Relaxed structures: amorphous SiO2/HfO2 with an oxide layer of 75% C and 25% Cs

Each slab has the added oxide between SiO2 below and HfO2 above. Learned potentials melted, quenched and relaxed it. DFT then relaxed only its middle, for up to 12 steps.

A slab (C6Cs2Hf24O109Si24), relaxed in r2SCAN:
165
Lattice="10.5 0 0 0 10.5 0 0 0 30" pbc="T T F"
O 0.985 2.749 5.016
O 1.237 5.369 5.143
O 4.037 5.784 5.214
O 2.121 0.061 5.39
O 10.129 0.573 5.391
O 2.299 7.861 5.368
O 9.185 4.072 5.599
Si 1.067 1.28 5.726
Si 0.334 4.105 5.713
O 6.572 4.59 5.702
Si 2.515 6.272 5.691
O 8.583 8.67 5.696
O 7.373 2.01 5.778
O 6.233 7.219 5.762
Si 5.492 5.781 6.028
Si 7.741 3.559 6.23
O 6.373 9.893 6.235
Si 1.964 9.177 6.265
Si 9.562 9.841 6.304
Si 7.108 8.425 6.394
Si 7.122 0.737 6.793
O 0.416 9.106 6.815
O 8.574 0.166 7.321
O 1.441 1.63 7.294
O 0.587 4.054 7.314
O 2.531 6.176 7.309
O 5.068 5.57 7.588
O 2.905 9.26 7.591
O 7.752 3.458 7.886
O 3.155 3.699 7.859
O 6.284 1.317 8.05
Si 1.657 3.068 8.031
O 7.347 8.009 7.954
Si 3.575 5.255 8.143
Si 7.068 2.44 8.959
O 4.957 8.423 8.966
Si 3.533 9.136 9.076
Si 6.553 8.27 9.38
O 1.318 2.867 9.559
O 9.476 7.145 9.576
O 3.454 5.403 9.755
O 8.376 2.11 9.932
O 8.665 4.691 9.902
O 2.533 8.148 9.905
O 6.773 6.717 10.049
O 6.015 3 10.098
O 3.536 10.498 10.058
Si 8.266 6.229 10.265
O 7.058 9.389 10.316
O 0.93 5.69 10.586
Si 8.869 3.397 10.835
Si 10.346 6.85 10.926
Si 2.458 5.355 11.02
Si 1.307 2.747 11.143
Si 2.245 8.026 11.48
Si 3.021 0.27 11.59
O 1.702 1.236 11.552
O 10.271 3.061 11.565
Si 6.359 2.91 11.694
O 2.335 3.884 11.727
O 0.633 8.038 11.661
O 9.01 6.381 11.77
O 7.772 3.609 12.026
O 2.858 6.6 12.024
Cs 8.956 10.277 12.033
O 2.782 9.307 12.273
O 6.428 1.385 12.351
O 3.902 0.95 12.749
O 5.14 3.338 12.713
Si 5.142 1.775 13.298
O 0.477 5.643 13.945
C 0.409 4.507 14.183
O 0.333 9.354 14.21
O 0.365 3.373 14.413
O 5.337 1.61 14.885
Cs 2.678 7.433 15.279
C 10.32 9.608 15.285
O 9.363 10.486 15.472
O 7.84 7.594 15.582
C 8.163 6.482 15.69
O 8.485 5.374 15.799
O 5.516 4.054 15.929
O 7.634 2.345 15.979
Si 6.043 2.484 16.085
O 3.356 3.488 16.213
C 4.296 4.373 16.426
O 0.209 8.968 16.387
O 5.095 9.095 16.367
C 6.071 9.603 16.724
O 0.344 1.945 16.844
Hf 9.032 1.32 16.983
O 4.147 5.435 17.014
O 7.06 10.103 17.078
O 0.959 4.9 17.151
Hf 1.742 3.106 17.491
O 5.562 2.032 17.555
Hf 0.35 9.005 18.365
O 9.343 0.022 18.559
O 8.479 2.581 18.671
O 1.625 7.43 18.709
O 1.812 10.295 18.688
O 9.571 7.257 18.761
O 3.194 2.51 18.883
Hf 0.434 5.515 18.886
C 8.121 3.731 19.09
O 8.905 4.721 19.16
O 0.906 3.482 19.38
Hf 5.196 2.103 19.473
O 6.861 3.882 19.467
O 5.444 0.121 19.551
O 5.723 7.422 19.647
O 2.344 5.339 19.806
O 4.576 3.882 20.486
Hf 5.773 5.601 20.523
O 0.11 9.123 20.507
Hf 2.19 0.096 20.56
Hf 9.096 0.342 20.581
Hf 2.568 3.504 20.597
Hf 2.345 7.227 20.558
Hf 9.1 7.563 20.635
O 3.454 8.976 20.732
Hf 5.667 9.101 20.675
O 7.811 9.134 20.695
O 0.502 1.188 21.103
O 7.535 1.344 21.115
O 3.624 1.461 21.074
O 0.411 6.552 21.09
O 4.058 6.43 21.24
O 7.544 6.356 21.172
O 9.217 10.351 22.747
O 2.205 5.1 22.756
O 5.714 5.104 22.752
O 9.212 5.104 22.758
O 2.207 10.348 22.754
O 5.716 10.351 22.752
O 5.712 2.376 22.944
O 9.211 2.378 22.945
O 5.719 7.628 22.942
O 2.21 2.372 22.954
O 2.22 7.625 22.951
O 9.222 7.626 22.95
Hf 0.459 1.258 23.237
Hf 3.962 1.26 23.239
Hf 7.464 1.26 23.233
Hf 0.469 6.508 23.244
Hf 3.969 6.511 23.237
Hf 7.468 6.511 23.238
Hf 2.211 3.843 24.339
Hf 5.714 3.845 24.333
Hf 9.211 3.844 24.339
Hf 2.22 9.093 24.339
Hf 5.721 9.093 24.334
Hf 9.222 9.096 24.335
O 0.463 5.133 24.716
O 3.961 5.135 24.705
O 7.46 5.136 24.711
O 0.463 10.382 24.708
O 3.965 10.384 24.707
O 7.473 10.384 24.703
O 0.457 2.691 24.766
O 3.965 2.695 24.764
O 7.46 2.694 24.762
O 0.473 7.941 24.771
O 3.975 7.943 24.766
O 7.468 7.944 24.764

A slab (C6Cs2Hf24O109Si24), relaxed in r2SCAN:
165
Lattice="10.5 0 0 0 10.5 0 0 0 30" pbc="T T F"
O 5.09 1.649 5.077
O 2.459 2.173 5.092
O 3.092 10.142 5.059
O 7.808 2.2 5.342
O 2.63 7.328 5.366
Si 3.602 1.123 5.562
O 6.095 4.151 5.603
O 10.441 2.784 5.656
O 2.141 4.635 5.75
O 9.418 0.23 5.82
Si 6.279 2.517 5.793
O 0.182 6.115 5.812
Si 3.26 8.761 5.909
Si 1.507 3.139 5.989
Si 9.194 1.832 6.118
Si 1.749 6.162 6.142
O 4.846 8.746 6.133
O 8.343 5.433 6.249
O 9.32 8.074 6.376
O 6.265 6.781 6.549
Si 6.777 5.261 6.594
Si 9.443 6.507 6.748
O 7.219 9.412 6.672
Si 8.832 9.543 6.772
Si 6.088 8.315 7.039
O 3.617 1.126 7.193
O 6.202 2.205 7.392
O 2.619 8.9 7.387
O 1.699 2.822 7.584
O 8.988 1.961 7.743
O 1.749 6.509 7.75
O 6.53 4.688 8.093
Si 3.077 2.262 8.22
O 4.138 3.494 8.32
O 9.324 9.931 8.271
O 9.465 6.393 8.379
Si 5.746 3.326 8.47
Si 2.61 7.685 8.462
O 5.972 8.357 8.672
O 3.969 6.852 8.775
Si 9.173 0.896 8.959
O 2.951 1.61 9.673
Si 5.184 7.371 9.71
O 10.487 1.344 9.79
O 2.3 8.532 9.799
O 6.09 2.859 9.957
Si 9.296 6.639 9.963
O 7.976 0.766 10.051
O 6.025 6.145 10.283
O 8.422 7.954 10.416
O 0.261 6.991 10.613
O 8.498 5.396 10.696
O 4.564 8.112 11.021
Si 3.11 8.794 11.199
O 0.406 9.75 11.213
Si 0.256 0.861 11.319
Si 3.108 1.401 11.263
Si 7.04 5.647 11.439
Si 5.849 2.831 11.55
O 2.923 5.128 11.494
O 3.443 10.338 11.536
Si 7.94 0.681 11.682
Si 0.492 8.205 11.712
O 4.285 2.388 11.838
O 1.597 1.606 11.868
Si 8.206 8.177 12.045
O 6.366 4.299 12.086
O 9.42 1.152 12.198
O 6.783 1.68 12.21
O 7.603 9.67 12.202
O 2.044 8.111 12.261
C 2.147 5.121 12.361
O 7.278 6.898 12.485
O 9.707 8.043 12.713
O 1.365 5.117 13.216
O 4.69 5.958 14.336
C 2.371 10.405 14.608
O 1.314 10.081 14.759
C 4.812 4.928 14.854
O 4.924 3.88 15.334
O 1.875 2.675 15.724
O 8.334 9.476 15.656
Cs 5.838 0.149 15.831
Cs 10.142 7.322 15.8
C 0.939 3.338 15.914
O 10.493 3.994 16.055
O 2.783 6.004 16.814
O 7.529 4.803 16.905
O 7.887 8.877 16.91
O 3.162 8.238 17.009
O 7.295 2.546 17.099
C 3.375 7.008 17.306
C 7.088 3.755 17.421
O 4.143 6.748 18.349
O 6.46 3.933 18.606
O 1.406 0.186 18.747
O 9.183 0.203 18.688
O 3.891 0.251 18.71
O 9.278 7.056 18.67
O 6.657 0.147 18.815
O 1.359 3.601 18.784
O 3.857 3.563 18.764
Hf 7.989 8.876 18.821
O 8.988 3.628 18.915
O 6.733 7.13 18.868
O 1.598 7.176 18.926
Hf 2.62 9.064 18.992
Hf 8.019 1.759 19.096
Hf 2.65 5.249 19.072
Hf 8.034 5.502 19.127
Hf 2.711 1.895 19.206
Hf 0.018 0.119 20.278
Hf 5.309 0.102 20.261
Hf 5.241 3.648 20.316
Hf 10.48 3.635 20.313
Hf 5.377 7.136 20.302
Hf 0.09 7.161 20.28
O 4.152 8.783 20.26
O 9.43 8.873 20.412
O 4.142 5.428 20.479
O 9.418 1.839 20.602
O 4.153 1.889 20.629
O 9.438 5.442 20.601
O 6.677 1.984 20.658
O 1.444 5.329 20.726
O 6.699 5.337 20.747
O 6.638 8.897 20.746
O 1.463 8.982 20.728
O 1.439 1.889 20.76
O 5.535 0.146 22.417
O 0.286 0.151 22.405
O 0.281 3.646 22.406
O 5.531 3.64 22.419
O 0.283 7.148 22.407
O 5.532 7.136 22.419
O 2.815 0.145 22.601
O 8.063 0.143 22.611
O 2.811 3.65 22.603
O 8.058 3.641 22.619
O 2.812 7.148 22.603
O 8.061 7.143 22.614
Hf 1.697 1.897 22.884
Hf 6.946 1.891 22.906
Hf 1.696 5.398 22.887
Hf 6.946 5.392 22.905
Hf 1.698 8.898 22.887
Hf 6.95 8.893 22.901
Hf 4.281 0.144 23.998
Hf 9.539 0.144 23.996
Hf 4.279 3.645 24
Hf 9.538 3.642 23.998
Hf 4.28 7.144 24
Hf 9.536 7.144 23.997
O 0.334 1.897 24.363
O 3.134 1.896 24.414
O 5.576 1.891 24.378
O 8.391 1.891 24.431
O 0.332 5.395 24.364
O 3.134 5.398 24.419
O 5.577 5.389 24.378
O 8.392 5.395 24.427
O 0.332 8.899 24.362
O 3.133 8.896 24.422
O 5.576 8.893 24.368
O 8.39 8.895 24.427

A slab (C6Cs2Hf24O109Si24), relaxed in r2SCAN:
165
Lattice="10.5 0 0 0 10.5 0 0 0 30" pbc="T T F"
O 2.104 0.169 5.149
O 1.002 2.716 5.086
O 2.278 7.878 5.108
O 9.487 4.816 5.203
O 1.642 5.239 5.215
O 3.65 2.209 5.351
O 10.461 9.365 5.411
Si 0.465 4.179 5.628
Si 2.14 1.703 5.701
Si 1.547 9.244 5.69
O 4.192 6.049 5.793
Si 2.596 6.413 5.813
O 9.032 7.354 5.794
O 7.857 9.764 5.757
O 6.905 5.936 5.851
O 5.622 3.816 5.95
O 6.033 1.217 6.123
Si 8.516 5.862 6.064
Si 9.152 8.893 6.222
Si 4.952 2.414 6.299
Si 5.515 5.344 6.466
Si 6.982 0.121 6.825
O 0.287 3.91 7.218
O 2.01 1.713 7.337
O 1.738 9.137 7.293
O 2.138 6.531 7.368
O 8.753 5.523 7.628
O 6.092 9.52 7.655
O 8.085 0.843 7.809
O 4.447 2.524 7.849
O 9.304 9.105 7.858
O 5.449 5.414 8.102
O 3.814 0.083 8.217
Si 2.284 7.912 8.19
Si 9.769 4.477 8.319
Si 3.244 1.565 8.379
O 3.886 8.082 8.439
Si 4.805 9.402 8.626
Si 8.955 10.378 8.816
O 8.86 3.361 9.068
O 0.176 5.207 9.419
O 1.333 7.865 9.468
O 10.289 0.39 9.637
Si 5.396 5.222 9.72
O 2.901 1.795 9.918
O 7.904 10.148 10.04
O 4.076 4.365 10.188
O 5.231 9.543 10.16
O 6.796 4.556 10.258
Si 8.111 3.624 10.489
O 5.182 6.639 10.511
Si 0.193 5.117 11.025
O 7.601 2.197 11.066
Si 1.231 7.818 11.073
Si 0.129 0.204 11.25
Si 7.779 0.598 11.352
O 9.296 4.325 11.431
O 1.625 4.476 11.447
Si 2.877 1.489 11.512
O 2.759 7.617 11.526
Si 3.245 4.337 11.606
O 0.228 6.643 11.57
O 0.62 9.209 11.585
Si 5.124 9.792 11.748
O 1.299 1.188 11.787
Si 4.24 7.026 11.801
O 3.821 0.252 11.975
O 9.246 0.494 12.078
O 6.49 0.083 12.194
O 3.4 2.845 12.248
O 3.906 5.559 12.492
O 8.219 8.203 12.467
O 4.999 8.324 12.464
C 7.782 7.234 12.929
O 7.351 6.258 13.385
O 0.873 7.508 14.448
C 0.897 8.606 14.828
Cs 8.738 1.392 15.05
O 0.896 9.723 15.143
O 4.017 7.598 15.515
O 8.361 8.451 15.553
O 5.572 9.172 16.033
C 7.911 7.611 16.206
C 4.463 8.495 16.201
O 0.777 3.345 16.753
Cs 3.583 4.222 16.839
O 7.474 6.727 16.846
O 7.146 0.669 17.334
O 3.828 8.948 17.341
O 1.193 7.856 17.442
O 9.547 2.299 17.676
C 0.263 2.781 17.731
Hf 5.594 10.175 18.012
C 0.428 7.221 18.226
O 9.674 7.415 18.309
O 4.508 1.32 18.535
O 4.056 6.354 18.78
Hf 8.215 1.333 18.95
O 0.919 2.616 18.862
Hf 2.878 7.888 18.928
O 6.462 8.473 18.927
O 1.051 6.406 19.042
O 9.295 10.235 19.306
O 6.712 2.858 19.409
Hf 7.871 6.913 19.379
O 6.439 5.607 19.826
O 6.546 0.41 19.903
O 4.149 9.25 19.89
O 1.499 9.196 20.014
O 8.892 5.371 20.107
Hf 5.023 1.89 20.303
O 9.049 2.494 20.48
O 2.846 4.543 20.617
Hf 7.566 4.034 20.735
Hf 4.476 5.737 20.651
O 2.693 1.305 20.805
Hf 0.754 2.271 20.845
O 8.14 8.258 20.847
Hf 10.07 9.223 20.781
Hf 6.215 9.104 20.919
O 2.87 7.134 20.955
Hf 1.306 5.769 21.077
Hf 2.881 9.921 21.322
O 5.419 3.839 21.424
O 4.932 0.284 21.642
O 0.17 0.453 21.594
O 0.344 4.037 21.599
O 0.135 7.412 21.576
O 5.375 7.436 21.577
O 1.485 2.226 23.191
O 6.732 2.221 23.179
O 1.488 5.723 23.197
O 6.735 5.728 23.181
O 1.486 9.218 23.191
O 6.734 9.22 23.186
O 4.206 2.214 23.379
O 9.461 2.224 23.38
O 4.211 5.717 23.388
O 9.462 5.721 23.385
O 4.209 9.215 23.385
O 9.46 9.222 23.379
Hf 0.077 0.471 23.67
Hf 5.323 0.467 23.668
Hf 0.079 3.972 23.679
Hf 5.322 3.966 23.663
Hf 0.08 7.471 23.676
Hf 5.328 7.467 23.673
Hf 2.741 2.213 24.776
Hf 7.988 2.221 24.765
Hf 2.744 5.714 24.781
Hf 7.989 5.721 24.768
Hf 2.741 9.213 24.776
Hf 7.992 9.221 24.767
O 1.45 0.47 25.142
O 6.697 0.477 25.137
O 6.697 3.973 25.13
O 6.699 7.472 25.147
O 3.892 0.463 25.201
O 9.138 0.471 25.193
O 1.449 3.966 25.154
O 3.893 3.961 25.198
O 9.137 3.97 25.2
O 1.449 7.473 25.153
O 3.893 7.463 25.203
O 9.138 7.473 25.194

A slab (C6Cs2Hf24O109Si24), relaxed in r2SCAN:
165
Lattice="10.5 0 0 0 10.5 0 0 0 31" pbc="T T F"
O 3.56 4.599 5.497
O 1.228 3.155 5.7
O 5.62 2.829 5.823
O 6.222 5.467 5.751
O 1.014 5.761 5.85
O 0.452 0.403 6.094
Si 5.069 4.354 6.143
Si 2.032 4.522 6.149
O 6.392 0.08 6.208
O 8.871 6.285 6.165
O 6.923 8.059 6.272
O 0.21 8.219 6.355
Si 7.275 6.494 6.506
Si 0.953 1.858 6.661
Si 10.4 6.647 6.651
Si 6.131 1.59 6.775
Si 10.399 9.663 7.027
Si 7.186 9.444 7.087
O 8.786 9.761 7.197
O 2.431 1.623 7.27
O 7.603 1.926 7.334
O 10.278 2.245 7.715
O 4.848 4.446 7.75
O 2.263 4.556 7.761
O 5.017 1.381 7.928
O 8.531 4.134 8.09
O 7.056 6.276 8.098
Si 8.781 2.547 8.222
O 0.083 6.417 8.261
Si 3.51 1.493 8.462
O 0.661 9.747 8.473
O 6.623 9.384 8.622
Si 3.548 4.322 8.719
Si 7.683 5.137 9.028
O 3.064 0.186 9.272
O 3.448 2.837 9.367
O 8.625 2.092 9.75
Si 1.561 10.269 9.716
Si 10.32 6.058 9.808
O 6.574 4.413 9.93
O 3.628 5.371 9.921
O 8.759 5.745 10.041
Si 6.564 9.366 10.246
O 0.822 1.053 10.39
O 0.658 4.77 10.359
O 0.053 7.276 10.848
O 7.451 8.109 10.807
O 5.066 9.078 10.831
O 7.056 0.304 10.856
O 1.808 9.177 10.87
Si 8.009 1.584 11.154
Si 3.809 5.292 11.534
Si 6.548 4.296 11.555
Si 0.373 1.357 11.925
O 7.259 2.856 11.878
Si 0.949 4.455 11.946
O 4.993 4.28 11.974
O 4.051 6.819 11.957
O 9.267 1.108 12.071
O 2.505 4.707 12.25
O 7.143 5.684 12.171
Si 7.373 7.299 12.237
Si 4.654 8.292 12.204
O 0.621 2.913 12.292
Si 10.346 7.136 12.463
Si 1.871 9.327 12.486
O 1.223 0.295 12.845
O 0.126 5.567 12.816
O 8.831 7.521 12.939
O 3.439 9.127 12.931
O 6.086 8.018 12.991
O 0.922 8.162 13.132
O 8.732 3.804 14.366
C 8.424 2.739 14.705
O 8.115 1.663 15.014
O 2.229 0.987 15.623
O 6.138 5.978 16.122
C 1.281 0.751 16.259
O 5.28 10.02 16.359
O 1.084 3.435 16.533
O 6.601 3.826 16.632
C 6.674 5.121 16.833
O 0.347 0.428 16.89
Cs 8.079 8.304 16.941
C 4.573 10.49 17.135
O 9.49 3.284 17.268
C 0.189 3.816 17.295
Cs 3.419 5.221 17.407
O 3.786 0.447 17.871
O 7.405 5.44 17.896
O 7.079 1.229 18.176
O 0.404 4.789 18.162
Hf 7.729 3.094 18.255
O 6.148 3.79 19.545
O 1.278 7.126 19.609
O 5.364 9.563 19.699
O 8.874 9.68 19.731
O 1.756 1.729 19.797
O 8.752 4.281 19.767
O 8.807 6.845 19.848
O 1.787 9.743 19.823
O 8.948 1.747 19.856
O 5.48 6.727 19.887
Hf 7.056 0.354 19.977
Hf 0.003 5.642 19.994
O 5.197 1.475 20.087
Hf 7.1 5.586 20.148
Hf 3.602 0.186 20.243
Hf 0.055 0.325 20.179
O 2.267 4.809 20.355
C 3.142 5.183 21.2
Hf 1.674 8.164 21.213
Hf 5.479 8.165 21.237
Hf 1.801 2.832 21.388
Hf 5.572 2.937 21.354
Hf 8.877 3.03 21.418
O 0.151 4.074 21.409
Hf 8.825 8.229 21.353
O 3.598 9.045 21.486
O 7.11 9.339 21.526
O 3.268 6.374 21.646
O 0.049 9.376 21.62
O 7.151 1.585 21.743
O 3.834 4.203 21.692
O 0.126 1.553 21.844
O 7.152 4.189 21.779
O 0.058 6.787 21.842
O 3.422 1.475 21.852
O 7.152 6.834 21.852
O 1.835 2.658 23.496
O 5.338 2.662 23.493
O 8.829 2.665 23.497
O 1.851 7.907 23.489
O 5.345 7.911 23.489
O 8.837 7.912 23.495
O 1.84 0.132 23.685
O 5.344 0.135 23.684
O 8.842 0.134 23.687
O 1.844 5.38 23.688
O 5.344 5.383 23.691
O 8.844 5.386 23.698
Hf 0.091 1.248 23.978
Hf 3.592 1.249 23.973
Hf 7.092 1.254 23.976
Hf 0.096 6.496 23.978
Hf 3.595 6.498 23.975
Hf 7.092 6.502 23.981
Hf 1.842 3.912 25.081
Hf 5.34 3.912 25.081
Hf 8.839 3.913 25.085
Hf 1.846 9.16 25.073
Hf 5.345 9.164 25.073
Hf 8.843 9.165 25.078
O 3.591 2.618 25.448
O 0.101 7.867 25.445
O 3.599 7.869 25.446
O 0.086 2.616 25.451
O 7.085 2.62 25.453
O 0.096 5.058 25.511
O 3.59 5.062 25.506
O 7.09 5.063 25.51
O 7.089 7.871 25.453
O 0.094 10.307 25.504
O 3.593 10.311 25.498
O 7.095 10.314 25.501

A slab (C6Cs2Hf24O109Si24), relaxed in r2SCAN:
165
Lattice="10.5 0 0 0 10.5 0 0 0 30" pbc="T T F"
O 8.038 7.598 5.084
O 9.515 9.741 5.107
O 1.297 8.131 5.169
O 1.598 0.231 5.334
O 1.614 5.299 5.287
O 8.597 4.931 5.469
O 2.584 2.646 5.583
O 6.602 9.758 5.563
Si 8.099 9.102 5.714
Si 0.568 9.525 5.667
O 4.185 0.449 6.045
Si 8.619 6.443 6.048
Si 1.216 6.733 6.01
O 0.085 3.268 6.081
Si 1.607 3.85 6.091
Si 2.69 1.112 6.166
O 10.165 6.702 6.449
Si 9.147 3.828 6.545
O 7.977 2.748 6.711
Si 5.559 10.349 6.703
O 2.138 6.81 7.345
O 8.351 9.051 7.326
O 0.426 9.484 7.293
O 6.371 1.012 7.45
O 7.773 6.522 7.421
O 2.039 4.202 7.61
O 2.243 1.185 7.736
O 9.152 0.88 7.911
Si 7.746 1.691 7.907
O 5.19 9.317 7.934
O 9.245 4.48 8.053
Si 9.56 9.828 8.081
Si 2.451 5.575 8.358
Si 8.066 5.465 8.601
O 4.051 5.562 8.603
O 6.657 4.666 8.68
Si 2.609 1.121 9.297
O 4.142 0.663 9.466
O 7.514 2.065 9.471
Si 5.301 5.037 9.467
Si 4.979 9.773 9.494
O 9.685 9.447 9.621
O 1.534 5.693 9.683
O 8.535 6.167 9.959
O 1.759 0.01 10.123
O 2.382 2.53 10.072
O 6.34 10.255 10.249
O 4.894 3.723 10.297
O 4.236 8.58 10.313
O 5.72 6.207 10.501
Si 7.116 1.118 10.735
Si 9.367 9.674 11.19
Si 1.38 5.747 11.294
O 8.449 0.489 11.434
Si 8.833 6.701 11.451
O 8.687 8.294 11.641
Si 2.353 2.787 11.684
O 2.533 6.833 11.718
Si 3.641 8.038 11.744
O 6.295 2.064 11.763
Si 5.226 3.284 11.831
O 10.375 6.221 11.771
Si 1.673 10.39 11.751
O 1.66 4.248 11.904
Si 5.954 6.164 12.102
O 0.215 9.792 12.072
O 1.696 1.427 12.337
O 2.829 9.364 12.312
O 3.808 2.772 12.406
O 7.565 6.264 12.412
O 5.595 4.661 12.63
O 4.937 7.39 12.588
O 9.273 3.319 12.847
O 5.083 0.075 13.707
C 9.571 2.626 13.725
C 6.139 10.143 13.956
O 7.19 9.676 14.171
O 9.952 1.926 14.578
O 6.945 2.394 14.604
O 2.691 5.365 15.544
C 7.111 3.15 15.581
O 0.544 4.717 15.555
O 8.207 3.902 15.715
Cs 8.452 7.153 15.699
Cs 3.29 1.989 15.829
C 1.442 5.56 15.841
O 6.209 3.273 16.533
O 1.192 6.662 16.474
O 5.788 10.459 16.716
C 6.926 0.074 16.912
O 8.076 0.189 17.029
Hf 9.83 3.621 17.044
O 5.276 7.3 16.989
Hf 3.556 6.437 17.19
O 0.812 2.514 17.591
O 1.195 10.376 17.848
O 8.386 2.784 18.17
O 4.842 5.054 18.202
O 10.13 5.155 18.234
O 2.637 7.949 18.225
O 7.618 8.19 18.341
O 2.345 5.303 18.456
Hf 6.32 3.543 18.596
C 0.279 10.026 18.573
O 3.285 1.693 18.748
O 7.473 5.22 18.66
O 10.386 8.782 18.735
Hf 0.933 6.751 18.82
Hf 6.225 6.823 18.758
O 6.349 1.573 19.195
O 10.153 0.421 19.337
Hf 1.373 1.884 19.383
Hf 8.383 1.617 19.939
O 4.565 6.902 19.937
O 4.859 9.878 19.928
Hf 9.029 4.806 20.042
Hf 3.57 4.943 20.039
Hf 8.602 8.432 20.025
Hf 3.354 8.677 20.041
O 10.052 3.012 20.127
O 9.875 6.722 20.148
Hf 4.526 1.33 20.173
O 4.902 3.446 20.164
O 2.182 3.409 20.511
O 7.505 3.423 20.536
O 2.046 6.857 20.521
O 7.784 10.256 20.523
O 2.181 10.377 20.488
O 7.314 6.961 20.571
O 3.406 1.579 22.148
O 3.406 8.579 22.147
O 8.656 1.578 22.153
O 3.403 5.079 22.151
O 8.655 5.078 22.154
O 8.657 8.577 22.153
O 0.877 1.578 22.341
O 6.128 1.579 22.345
O 0.876 5.079 22.345
O 6.126 5.077 22.345
O 0.877 8.579 22.344
O 6.13 8.578 22.344
Hf 1.992 3.33 22.632
Hf 7.243 3.329 22.637
Hf 1.991 6.83 22.631
Hf 7.242 6.827 22.635
Hf 1.993 10.329 22.63
Hf 7.244 10.328 22.634
Hf 4.656 1.577 23.735
Hf 9.909 1.577 23.736
Hf 4.655 5.076 23.735
Hf 9.906 5.078 23.739
Hf 4.656 8.577 23.732
Hf 9.907 8.578 23.737
O 3.36 3.33 24.107
O 8.612 3.33 24.112
O 3.359 6.833 24.106
O 8.61 6.83 24.111
O 3.361 10.332 24.104
O 8.611 10.331 24.11
O 0.554 3.327 24.159
O 5.802 3.328 24.162
O 0.553 6.829 24.16
O 5.801 6.826 24.157
O 0.554 10.329 24.157
O 5.803 10.327 24.157

A slab (C6Cs2Hf24O109Si24), relaxed in r2SCAN:
165
Lattice="10.5 0 0 0 10.5 0 0 0 30" pbc="T T F"
O 3.55 8.438 5.029
O 6.117 7.909 5.091
O 0.806 8.001 5.224
O 8.722 7.001 5.262
O 2.307 5.9 5.471
O 5.354 0.035 5.689
O 6.654 5.325 5.732
Si 2.321 7.546 5.652
Si 4.986 8.916 5.716
Si 7.18 6.887 5.822
O 6.625 2.439 6.093
Si 10.06 7.42 6.128
Si 6.469 0.862 6.613
O 7.717 10.283 6.557
O 0.992 3.598 6.665
Si 6.401 3.985 6.674
Si 1.484 5.181 6.719
O 0.138 6.085 6.889
O 4.889 4.062 7.244
O 9.618 8.591 7.18
O 7.299 7.582 7.307
O 2.421 7.739 7.266
O 4.834 8.659 7.322
Si 8.091 9.01 7.545
O 7.447 4.266 7.874
O 2.571 5.163 7.945
Si 1.266 2.675 7.999
O 0.709 1.144 8.112
Si 3.432 8.661 8.117
O 2.777 10.134 8.109
O 6.251 1.048 8.238
O 2.889 2.609 8.19
Si 3.678 4.028 8.31
Si 1.495 0.022 9.001
O 7.728 9.535 9.037
O 0.609 3.444 9.261
Si 7.43 4.941 9.322
O 0.663 9.169 9.404
Si 6.779 0.26 9.575
O 8.796 5.756 9.597
O 3.64 8.176 9.613
O 6.126 5.872 9.708
O 4.162 4.25 9.829
O 5.41 10.341 10.333
O 2.02 0.621 10.411
O 7.401 3.72 10.39
O 7.629 1.017 10.739
Si 4.944 5.344 10.738
Si 0.616 3.385 10.876
Si 0.419 8.621 10.935
Si 9.417 5.859 11.101
O 9.907 7.389 11.197
Si 3.417 7.932 11.188
O 10.133 2.164 11.347
O 0.163 4.858 11.331
O 3.919 6.415 11.366
O 2.089 3.001 11.466
O 1.854 8.152 11.542
O 10.23 9.863 11.672
Si 2.365 1.426 11.781
Si 4.953 10.392 11.891
Si 7.184 4.146 11.951
O 5.656 4.692 12.039
O 4.276 8.941 12.128
O 3.881 1.084 12.182
O 8.257 5.379 12.171
Si 10.263 0.84 12.314
Si 7.495 1.22 12.362
O 6.255 0.245 12.812
O 7.264 2.77 12.774
O 1.278 0.972 12.927
O 8.869 0.82 13.144
O 2.772 6.773 14.178
C 1.684 7.164 14.258
O 0.595 7.569 14.296
O 0.411 4.079 14.38
Cs 8.001 7.889 15.008
C 10.141 4.625 15.09
Cs 3.934 4.103 15.3
O 9.107 5.153 15.353
O 4.583 1.044 15.637
O 2.556 9.266 15.921
O 9.589 10.427 15.949
C 9.407 1.079 16.052
O 9.196 2.219 16.099
C 5.596 0.901 16.185
C 2.155 10.225 16.43
C 5.96 6.226 16.598
O 6.629 0.757 16.697
O 0.753 4.881 16.727
O 1.734 0.739 16.831
O 1.747 3.793 16.85
O 6.113 7.444 17.17
O 5.864 5.223 17.48
Hf 1.206 4.439 18.706
O 0.116 2.53 18.792
O 5.403 2.581 18.817
O 2.556 6.197 18.839
O 0.008 6.392 18.797
O 5.398 9.793 18.841
O 2.615 2.59 18.946
O 7.892 2.642 18.899
O 2.625 9.64 18.898
O 0.146 9.657 18.86
O 7.897 9.721 18.868
O 7.666 6.186 19.01
Hf 6.671 4.3 19.121
Hf 6.651 8.091 19.087
Hf 1.319 0.936 19.282
Hf 6.56 0.946 19.326
Hf 1.239 7.929 19.306
O 5.052 7.71 20.226
O 5.08 4.61 20.276
Hf 3.959 2.713 20.354
Hf 9.297 2.695 20.37
O 10.319 4.453 20.385
Hf 3.744 6.108 20.444
Hf 9.199 6.179 20.366
Hf 3.992 9.654 20.35
Hf 9.25 9.681 20.419
O 5.101 0.93 20.724
O 10.395 0.915 20.72
O 10.372 7.941 20.775
O 2.614 0.877 20.868
O 7.863 0.905 20.884
O 2.589 4.402 20.862
O 7.827 4.385 20.862
O 2.587 7.92 20.888
O 7.851 7.988 20.854
O 3.757 2.674 22.54
O 9.007 2.671 22.539
O 3.758 6.163 22.539
O 9.007 6.168 22.538
O 3.761 9.664 22.534
O 9.013 9.666 22.538
O 1.228 2.667 22.729
O 6.478 2.668 22.733
O 1.229 6.166 22.73
O 6.479 6.166 22.735
O 1.233 9.667 22.737
O 6.484 9.665 22.727
Hf 2.345 0.918 23.019
Hf 7.596 0.918 23.015
Hf 2.348 4.417 23.021
Hf 7.597 4.417 23.021
Hf 2.348 7.915 23.017
Hf 7.599 7.916 23.02
Hf 5.01 2.667 24.125
Hf 10.259 2.667 24.123
Hf 5.01 6.165 24.126
Hf 10.261 6.166 24.124
Hf 5.013 9.664 24.118
Hf 10.26 9.666 24.126
O 0.904 0.918 24.548
O 3.713 0.919 24.49
O 6.154 0.914 24.54
O 8.961 0.92 24.491
O 0.908 4.414 24.547
O 3.714 4.424 24.499
O 8.965 4.424 24.496
O 0.909 7.914 24.546
O 3.717 7.917 24.489
O 6.159 7.918 24.547
O 8.967 7.919 24.496
O 6.158 4.413 24.55
